Relaxed structures: Hf6Si2P

One point defect at a time was put into Hf6Si2P: Si vacancy; Si-on-P antisite. The perfect cell has 54 atoms. Its lattice was held, and the atoms relaxed.

Hf6Si2P (P31m), relaxed in r2SCAN:
{"group": "P31m", "cell": {"a": 7.206, "c": 3.692}, "sites": [["Hf", "3c", 0, 0.404, 0.5003], ["Hf", "3c", 0, 0.7456, 0.9999], ["P", "1a", 0, 0, 0.4996], ["Si", "2b", "1/3", "2/3", 0.9999]]}

Hf6Si2P (P31m), relaxed in PBEsol:
{"group": "P31m", "cell": {"a": 7.16, "c": 3.663}, "sites": [["Hf", "3c", 0, 0.4031, 0.5003], ["Hf", "3c", 0, 0.7453, 0.9998], ["P", "1a", 0, 0, 0.4997], ["Si", "2b", "1/3", "2/3", 0.9999]]}

A neutral Si vacancy in Hf6Si2P (P31m), 54-atom cell, relaxed in r2SCAN:
{"group": "R3", "cell": {"a": 12.48, "c": 22.152}, "sites": [["Hf", "9b", 0.0804, 0.2364, 0.6667], ["Hf", "9b", 0.0831, 0.2482, 0.9999], ["Hf", "9b", 0.0832, 0.5028, 0.0001], ["Hf", "9b", 0.0836, 0.2482, 0.1665], ["Hf", "9b", 0.0838, 0.2477, 0.8338], ["Hf", "9b", 0.0841, 0.2475, 0.4997], ["Hf", "9b", 0.1951, 0.7319, 0.2473], ["Hf", "9b", 0.1952, 0.7315, 0.4195], ["Hf", "9b", 0.1971, 0.7314, 0.5845], ["Hf", "9b", 0.198, 0.7312, 0.7494], ["Hf", "9b", 0.1983, 0.7316, 0.0825], ["Hf", "9b", 0.1987, 0.1342, 0.2502], ["P", "9b", 0.0011, 0.3362, 0.4161], ["P", "9b", 0.0013, 0.336, 0.2505], ["Si", "3a", 0, 0, 0.1663], ["Si", "3a", 0, 0, 0.3336], ["Si", "3a", 0, 0, 0.5012], ["Si", "3a", 0, 0, 0.8325], ["Si", "3a", 0, 0, 0.9996], ["Si", "9b", 0.0007, 0.6669, 0.8333], ["Si", "9b", 0.0015, 0.6675, 0.6667]]}

A neutral Si vacancy in Hf6Si2P (P31m), 54-atom cell, relaxed in PBEsol:
{"group": "R3", "cell": {"a": 12.401, "c": 21.979}, "sites": [["Hf", "9b", 0.0795, 0.234, 0], ["Hf", "9b", 0.083, 0.503, 0.3334], ["Hf", "9b", 0.0833, 0.2483, 0.3333], ["Hf", "9b", 0.0835, 0.2482, 0.4998], ["Hf", "9b", 0.0838, 0.2475, 0.1675], ["Hf", "9b", 0.0842, 0.2475, 0.8327], ["Hf", "9b", 0.1958, 0.7322, 0.5805], ["Hf", "9b", 0.1958, 0.7317, 0.7529], ["Hf", "9b", 0.1974, 0.7323, 0.9181], ["Hf", "9b", 0.1983, 0.732, 0.0827], ["Hf", "9b", 0.1986, 0.7323, 0.4157], ["Hf", "9b", 0.199, 0.1338, 0.5836], ["P", "9b", 0.0016, 0.3372, 0.7493], ["P", "9b", 0.0017, 0.3315, 0.9173], ["Si", "3a", 0, 0, 0.1666], ["Si", "3a", 0, 0, 0.3331], ["Si", "3a", 0, 0, 0.4994], ["Si", "3a", 0, 0, 0.6669], ["Si", "3a", 0, 0, 0.8339], ["Si", "9b", 0.0008, 0.6669, 0.1666], ["Si", "9b", 0.0016, 0.6679, 0]]}

A neutral Si-on-P antisite in Hf6Si2P (P31m), 54-atom cell, relaxed in r2SCAN:
{"group": "R3m", "cell": {"a": 12.48, "c": 22.152}, "sites": [["Hf", "9b", 0.0847, 0.1694, 0.6665], ["Hf", "9b", 0.0847, 0.1695, 0.8331], ["Hf", "9b", 0.0848, 0.1695, 0.5], ["Hf", "9b", 0.0848, 0.1696, 0.3336], ["Hf", "9b", 0.0851, 0.1702, 0.9989], ["Hf", "9b", 0.0851, 0.1702, 0.1679], ["Hf", "9b", 0.1984, 0.3968, 0.583], ["Hf", "9b", 0.1985, 0.397, 0.9169], ["Hf", "9b", 0.1986, 0.3973, 0.75], ["Hf", "9b", 0.1986, 0.3973, 0.0834], ["Hf", "9b", 0.1987, 0.3974, 0.4167], ["Hf", "9b", 0.1988, 0.3976, 0.2502], ["P", "3a", 0, 0, 0.2504], ["P", "3a", 0, 0, 0.4168], ["P", "3a", 0, 0, 0.5832], ["P", "3a", 0, 0, 0.7498], ["P", "3a", 0, 0, 0.9162], ["Si", "3a", 0, 0, 0.0834], ["Si", "18c", 0, 0.3331, 0.6667], ["Si", "18c", 0.0001, 0.3334, 0.4998]]}

A neutral Si-on-P antisite in Hf6Si2P (P31m), 54-atom cell, relaxed in PBEsol:
{"group": "R3m", "cell": {"a": 12.401, "c": 21.979}, "sites": [["Hf", "9b", 0.0848, 0.1696, 0.6665], ["Hf", "9b", 0.0848, 0.1697, 0.8331], ["Hf", "9b", 0.0849, 0.1697, 0.5], ["Hf", "9b", 0.0849, 0.1698, 0.3336], ["Hf", "9b", 0.0853, 0.1706, 0.9988], ["Hf", "9b", 0.0853, 0.1707, 0.168], ["Hf", "9b", 0.1987, 0.3974, 0.5831], ["Hf", "9b", 0.1987, 0.3975, 0.75], ["Hf", "9b", 0.1988, 0.3976, 0.9169], ["Hf", "9b", 0.1989, 0.3979, 0.0834], ["Hf", "9b", 0.199, 0.398, 0.4167], ["Hf", "9b", 0.1991, 0.3982, 0.2502], ["P", "3a", 0, 0, 0.2504], ["P", "3a", 0, 0, 0.4168], ["P", "3a", 0, 0, 0.5832], ["P", "3a", 0, 0, 0.7498], ["P", "3a", 0, 0, 0.9163], ["Si", "3a", 0, 0, 0.0834], ["Si", "18c", 0.0001, 0.3334, 0.4998], ["Si", "18c", 0.0003, 0.3336, 0.3334]]}
